Relaxed crystal structures

Ba2ZnTeO6 (R-3m), relaxed in r2SCAN:
{"group": "R-3m", "cell": {"a": 5.836, "c": 28.712}, "sites": [["Ba", "6c", 0, 0, 0.1276], ["Ba", "6c", 0, 0, 0.2812], ["Zn", "6c", 0, 0, 0.4032], ["Te", "3a", 0, 0, 0], ["Te", "3b", 0, 0, 0.5], ["O", "18h", 0.1531, 0.8469, 0.4598], ["O", "18h", 0.1552, 0.8448, 0.0391]]}

Na2GeTeO6 (P21/c), relaxed in r2SCAN:
{"group": "P2_1/n", "cell": {"a": 5.246, "b": 5.287, "c": 7.456, "beta": 90.1}, "sites": [["Te", "2a", 0, 0, 0], ["Ge", "2d", 0, 0, 0.5], ["Na", "4e", 0.5078, 0.963, 0.2493], ["O", "4e", 0.0791, 0.0169, 0.2517], ["O", "4e", 0.7048, 0.2103, 0.0403], ["O", "4e", 0.2079, 0.2933, 0.9595]]}

K2GeTeO6 (R3), relaxed in r2SCAN:
{"group": "R3", "cell": {"a": 5.187, "c": 18.336}, "sites": [["Te", "3a", 0, 0, 0.164], ["Ge", "3a", 0, 0, 0.8347], ["K", "3a", 0, 0, 0.3571], ["K", "3a", 0, 0, 0.6424], ["O", "9b", 0.3334, 0.0634, 0.2256], ["O", "9b", 0.6732, 0.9399, 0.7726]]}

Rb2GeTeO6 (R3), relaxed in r2SCAN:
{"group": "R3", "cell": {"a": 5.23, "c": 19.618}, "sites": [["Te", "3a", 0, 0, 0.1645], ["Ge", "3a", 0, 0, 0.8335], ["Rb", "3a", 0, 0, 0.3608], ["Rb", "3a", 0, 0, 0.6377], ["O", "9b", 0.3344, 0.0698, 0.2218], ["O", "9b", 0.6718, 0.933, 0.7759]]}

K2SnTeO6 (R3), relaxed in r2SCAN:
{"group": "R3", "cell": {"a": 5.428, "c": 18.21}, "sites": [["Te", "3a", 0, 0, 0.164], ["Sn", "3a", 0, 0, 0.8367], ["K", "3a", 0, 0, 0.3595], ["K", "3a", 0, 0, 0.6426], ["O", "9b", 0.3095, 0.0463, 0.2283], ["O", "9b", 0.6538, 0.9279, 0.7707]]}

Rb2GeTeO6 (P-31c), relaxed in r2SCAN:
{"group": "P-31c", "cell": {"a": 5.231, "c": 13.019}, "sites": [["Te", "2a", 0, 0, 0.25], ["Ge", "2c", "1/3", "2/3", 0.25], ["Rb", "4f", "1/3", "2/3", 0.541], ["O", "12i", 0.266, 0.929, 0.3347]]}
